Relaxed surfaces of Al2Mo3O12 (Pbcn)

Miller indices refer to the conventional cell with roughly a = 12.5 Å, b = 9.0 Å, c = 9.1 Å. A slab's termination, or an adsorbate's site, needn't be the most stable one. Unless it was free, the lattice is the bulk crystal's, which may come from another functional.

A (100) slab (8 Al, 12 Mo and 48 O atoms), relaxed in r2SCAN+U:
68
Lattice="9.05 0 0 0 9.1319 0 0 0 26.9717" pbc="T T F"
O 1.535 0.303 7.209
O 7.515 4.869 7.209
O 1.179 2.932 8.277
O 7.871 7.498 8.277
O 8.103 0.917 8.514
Mo 0.831 1.176 8.468
O 0.947 5.483 8.514
Mo 8.219 5.742 8.468
O 3.634 3.088 9.024
O 5.416 7.653 9.024
Al 2.15 4.248 9.051
Al 6.9 8.814 9.051
O 5.647 1.037 9.192
O 3.403 5.603 9.192
O 1.531 0.649 10.025
O 7.519 5.215 10.025
Mo 4.727 2.227 10.111
Mo 4.323 6.793 10.111
O 1.754 4.041 10.813
O 7.296 8.607 10.813
O 5.81 3.357 10.91
O 3.24 7.923 10.91
O 3.754 1.406 11.331
O 5.296 5.972 11.331
Al 2.268 0.238 11.664
Al 6.782 4.804 11.664
O 8.251 3.651 12.077
O 0.799 8.217 12.077
Mo 0.937 3.435 12.269
Mo 8.113 8.001 12.269
O 1.323 1.727 12.458
O 7.727 6.293 12.458
O 6.032 4.368 13.33
O 3.018 8.934 13.33
O 1.507 4.368 13.642
O 7.543 8.934 13.642
O 5.848 1.727 14.514
O 3.202 6.293 14.514
Mo 5.462 3.435 14.703
Mo 3.588 8.001 14.703
O 3.726 3.651 14.895
O 5.324 8.217 14.895
Al 6.793 0.238 15.308
Al 2.257 4.804 15.308
O 8.279 1.406 15.641
O 0.771 5.972 15.641
O 1.285 3.357 16.061
O 7.765 7.923 16.061
O 6.279 4.041 16.159
O 2.771 8.607 16.159
O 6.056 0.649 16.947
Mo 0.202 2.227 16.861
O 2.994 5.215 16.947
Mo 8.848 6.793 16.861
O 1.122 1.037 17.78
O 7.928 5.603 17.78
O 8.159 3.088 17.947
Al 6.675 4.248 17.921
O 0.891 7.653 17.947
Al 2.375 8.814 17.921
O 3.578 0.917 18.458
Mo 5.356 1.176 18.503
O 5.472 5.483 18.458
Mo 3.694 5.742 18.503
O 5.704 2.932 18.695
O 3.346 7.498 18.695
O 6.06 0.303 19.762
O 2.99 4.869 19.762
